Relaxed structures: KNa2YI6

One point defect at a time was put into KNa2YI6: Na vacancy (site 1 of 2); H interstitial. The perfect cell has 30 atoms. Its lattice was held, and the atoms relaxed.

A neutral Na vacancy (site 1 of 2) in KNa2YI6 (R3), 30-atom cell, spin-polarized, relaxed in r2SCAN (VASP):
29
Lattice="-8.064 0 0 -4.032 -6.9836 0 0 0 22.2462" pbc="T T T"
I -2.777 -4.413 1.485
I -6.465 -2.372 1.485
I -2.853 -0.199 1.485
Na -8.064 -4.656 3.039
Y -4.032 -2.328 3.348
I -5.403 -4.497 4.973
I -1.468 -2.431 4.973
I -5.225 -0.056 4.973
Na 0 0 6.524
K -8.064 -4.656 7.352
I -3.099 -4.777 8.803
I -6.62 -1.911 8.803
I -2.377 -0.295 8.803
Na -4.032 -2.328 10.643
Y 0 0 10.714
I -5.229 -4.751 12.362
I -1.335 -2.153 12.362
I -5.532 -0.079 12.362
Na -8.064 -4.656 13.748
I -6.409 -6.325 16.165
I -10.337 -5.254 16.165
I -7.446 -2.388 16.165
K -4.032 -2.328 17.129
Y -8.064 -4.656 18.127
I -5.526 -4.394 19.728
I -1.496 -2.589 19.728
I -5.074 -0.001 19.728
Na -4.032 -2.328 21.647
K 0 0 21.663

A neutral Na vacancy (site 1 of 2) in KNa2YI6 (R3), 30-atom cell, spin-polarized, relaxed in PBEsol (GPAW):
29
Lattice="-8.0072 0 0 -4.0036 -6.9344 0 0 0 21.8312" pbc="T T T"
I -2.812 -4.417 1.489
I -6.423 -2.291 1.489
I -2.776 -0.227 1.489
Na -8.007 -4.623 2.971
Y -4.004 -2.311 3.311
I -5.407 -4.421 4.925
I -1.475 -2.472 4.925
I -5.129 -0.042 4.925
Na 0 0 6.334
K -8.007 -4.623 7.349
I -3.151 -4.725 8.606
I -6.52 -1.843 8.606
I -2.34 -0.366 8.606
Na -4.004 -2.311 10.494
Y 0 0 10.492
I -5.169 -4.739 12.156
I -1.318 -2.107 12.156
I -5.523 -0.088 12.156
Na -8.007 -4.623 13.493
I -6.323 -6.262 15.843
I -10.269 -5.261 15.843
I -7.429 -2.345 15.843
K -4.004 -2.311 16.749
Y -8.007 -4.623 17.737
I -5.506 -4.32 19.339
I -1.513 -2.608 19.339
I -4.991 -0.006 19.339
K 0 0 21.161
Na -4.004 -2.311 21.261

A neutral H interstitial in KNa2YI6 (R3), 30-atom cell, spin-polarized, relaxed in r2SCAN (VASP):
31
Lattice="-8.064 0 0 -4.032 -6.9836 0 0 0 22.2462" pbc="T T T"
I -2.646 -4.343 1.483
I -6.436 -2.678 1.51
I -3.085 -0.231 1.489
Na -8.098 -4.751 3.199
Y -4.05 -2.415 3.377
I -5.375 -4.61 5.033
I -1.485 -2.453 5.024
I -5.295 -0.173 5.034
Na -8.091 -0.085 6.64
K -8.104 -4.72 7.335
I -3.088 -4.862 8.899
I -6.735 -2.01 8.913
I -2.438 -0.295 8.894
Na -4.093 -2.385 10.584
Y -0.067 -0.044 10.783
I -5.308 -4.772 12.438
I -1.409 -2.234 12.431
I -5.57 -0.131 12.437
Na -8.155 -4.74 13.964
K -4.072 -2.319 14.833
I -7.31 -2.356 16.095
I -6.655 -6.501 16.265
I -10.494 -4.923 16.31
Na -4.088 -6.948 18.081
H -6.588 -3.112 18.097
Y -8.093 -4.636 18.205
I -9.421 -6.904 19.817
I -9.385 -2.409 19.821
I -5.595 -4.88 20.021
Na -4.09 -2.403 21.449
K -8.056 -0.119 22.233

A neutral H interstitial in KNa2YI6 (R3), 30-atom cell, spin-polarized, relaxed in PBEsol (GPAW):
31
Lattice="-8.0072 0 0 -4.0036 -6.9344 0 0 0 21.8312" pbc="T T T"
K -8.01 -0.109 0.035
I -2.614 -4.274 1.419
I -6.376 -2.682 1.446
I -3.102 -0.219 1.426
Na -8.041 -4.713 3.14
Y -4.023 -2.39 3.298
I -5.357 -4.534 4.949
I -1.497 -2.46 4.94
I -5.222 -0.168 4.951
Na -8.036 -0.068 6.454
K -8.044 -4.685 7.262
I -3.099 -4.828 8.708
I -6.659 -1.961 8.716
I -2.399 -0.331 8.703
Na -4.055 -2.375 10.406
Y -0.06 -0.049 10.575
I -5.228 -4.75 12.227
I -1.397 -2.187 12.232
I -5.549 -0.175 12.228
Na -8.088 -4.721 13.662
K -4.044 -2.311 14.62
I -7.263 -2.385 15.808
I -6.592 -6.454 15.944
I -10.4 -4.932 15.955
Na -4.044 -6.915 17.729
Y -8.049 -4.609 17.846
H -6.59 -3.073 17.908
I -9.378 -6.814 19.473
I -9.297 -2.389 19.457
I -5.576 -4.841 19.625
Na -4.064 -2.371 20.992
